Relaxed crystal structures

Rh2W3O12 (Cmm2), relaxed in r2SCAN:
{"group": "Cmm2", "cell": {"a": 6.702, "b": 6.557, "c": 8.922}, "sites": [["Rh", "2a", 0, 0, 0.335], ["W", "2a", 0, 0, 0.6723], ["W", "2b", 0, 0.5, 0.1845], ["W", "2b", 0, 0.5, 0.8522], ["Rh", "2b", 0, 0.5, 0.5038], ["O", "4d", 0.3142, 0, -0.0016], ["O", "4d", 0.2953, 0, 0.3318], ["O", "4d", 0.294, 0, 0.6779], ["O", "4e", 0, 0.2203, 0.1883], ["O", "4e", 0, 0.194, 0.512], ["O", "4e", 0, 0.2136, 0.8127]]}

Ru2Re3O12 (Cmm2), relaxed in r2SCAN:
{"group": "Cmm2", "cell": {"a": 6.428, "b": 6.493, "c": 8.834}, "sites": [["Ru", "2a", 0, 0, 0], ["Ru", "2b", 0, 0.5, 0.1731], ["Re", "2a", 0, 0, 0.3534], ["Re", "2a", 0, 0, 0.6374], ["Re", "2b", 0, 0.5, 0.8222], ["O", "4d", 0.2781, 0, 0.3239], ["O", "4d", 0.2809, 0, 0.6763], ["O", "4d", 0.3064, 0, 0.9909], ["O", "4e", 0, 0.1971, 0.1706], ["O", "4e", 0, 0.2023, 0.8228], ["O", "4e", 0, 0.2244, 0.5015]]}

Ta2V3O12 (Pbcn), relaxed in r2SCAN:
{"group": "Pbcn", "cell": {"a": 12.886, "b": 9.213, "c": 9.288}, "sites": [["V", "4c", 0, 0.0278, 0.25], ["V", "8d", 0.143, 0.3916, 0.6129], ["Ta", "8d", 0.1192, 0.2491, 0.9676], ["O", "8d", 0.0269, 0.3189, 0.5649], ["O", "8d", 0.0668, 0.1363, 0.1315], ["O", "8d", 0.0857, 0.0808, 0.8408], ["O", "8d", 0.1403, 0.4234, 0.0848], ["O", "8d", 0.1632, 0.355, 0.7923], ["O", "8d", 0.241, 0.3175, 0.5078]]}

Ru2W3O12 (Cmm2), relaxed in r2SCAN:
{"group": "Cmm2", "cell": {"a": 6.635, "b": 6.746, "c": 8.733}, "sites": [["Ru", "2a", 0, 0, 0], ["Ru", "2b", 0, 0.5, 0.1536], ["W", "2a", 0, 0, 0.3084], ["W", "2a", 0, 0, 0.6465], ["W", "2b", 0, 0.5, 0.8244], ["O", "4d", 0.2766, 0, 0.2963], ["O", "4d", 0.285, 0, 0.6805], ["O", "4d", 0.2965, 0, 0.9813], ["O", "4e", 0, 0.1833, 0.4932], ["O", "4e", 0, 0.2086, 0.82], ["O", "4e", 0, 0.2165, 0.1578]]}

V2W3O12 (Cmm2), relaxed in r2SCAN:
{"group": "Cmm2", "cell": {"a": 6.552, "b": 6.654, "c": 8.85}, "sites": [["V", "2a", 0, 0, 0], ["V", "2b", 0, 0.5, 0.1783], ["W", "2a", 0, 0, 0.3191], ["W", "2a", 0, 0, 0.6527], ["W", "2b", 0, 0.5, 0.832], ["O", "4d", 0.2844, 0, 0.3063], ["O", "4d", 0.2856, 0, 0.6882], ["O", "4d", 0.307, 0, 0.9935], ["O", "4e", 0, 0.1859, 0.4992], ["O", "4e", 0, 0.205, 0.8256], ["O", "4e", 0, 0.205, 0.1678]]}

Ir2W3O12 (Cmm2), relaxed in r2SCAN:
{"group": "Cmm2", "cell": {"a": 6.617, "b": 6.789, "c": 8.828}, "sites": [["Ir", "2a", 0, 0, 0], ["Ir", "2b", 0, 0.5, 0.1644], ["W", "2a", 0, 0, 0.3165], ["W", "2a", 0, 0, 0.6519], ["W", "2b", 0, 0.5, 0.8286], ["O", "4d", 0.2777, 0, 0.3093], ["O", "4d", 0.2859, 0, 0.6892], ["O", "4d", 0.3016, 0, 0.9897], ["O", "4e", 0, 0.1826, 0.5027], ["O", "4e", 0, 0.2068, 0.8256], ["O", "4e", 0, 0.2086, 0.1691]]}

Pt2W3O12 (Cmm2), relaxed in r2SCAN:
{"group": "Cmm2", "cell": {"a": 6.649, "b": 6.844, "c": 8.993}, "sites": [["Pt", "2a", 0, 0, 0], ["Pt", "2b", 0, 0.5, 0.1768], ["W", "2a", 0, 0, 0.3245], ["W", "2a", 0, 0, 0.6553], ["W", "2b", 0, 0.5, 0.8265], ["O", "4d", 0.2783, 0, 0.3214], ["O", "4d", 0.2791, 0, 0.6952], ["O", "4d", 0.3183, 0, 0.9964], ["O", "4e", 0, 0.1784, 0.5031], ["O", "4e", 0, 0.2186, 0.8108], ["O", "4e", 0, 0.2115, 0.1838]]}
